Relaxed crystal structures

Gd4Sb3 (I-43d), relaxed in r2SCAN+rVV10:
{"group": "I-43d", "cell": {"a": 9.265}, "sites": [["Gd", "16c", 0.0735, 0.0735, 0.0735], ["Sb", "12a", 0.375, 0, 0.25]]}

La4Bi3 (I-43d), relaxed in r2SCAN+rVV10:
{"group": "I-43d", "cell": {"a": 9.86}, "sites": [["La", "16c", 0.0707, 0.0707, 0.0707], ["Bi", "12a", 0.375, 0, 0.25]]}

Gd4As3 (I-43d), relaxed in r2SCAN+rVV10:
{"group": "I-43d", "cell": {"a": 8.781}, "sites": [["Gd", "16c", 0.0674, 0.0674, 0.0674], ["As", "12a", 0.375, 0, 0.25]]}

Ce4Te3 (I-43d), relaxed in r2SCAN+rVV10:
{"group": "I-43d", "cell": {"a": 9.51}, "sites": [["Ce", "16c", 0.0744, 0.0744, 0.0744], ["Te", "12a", 0.375, 0, 0.25]]}

Gd4Bi3 (I-43d), relaxed in r2SCAN+rVV10:
{"group": "I-43d", "cell": {"a": 9.431}, "sites": [["Gd", "16c", 0.0751, 0.0751, 0.0751], ["Bi", "12a", 0.375, 0, 0.25]]}
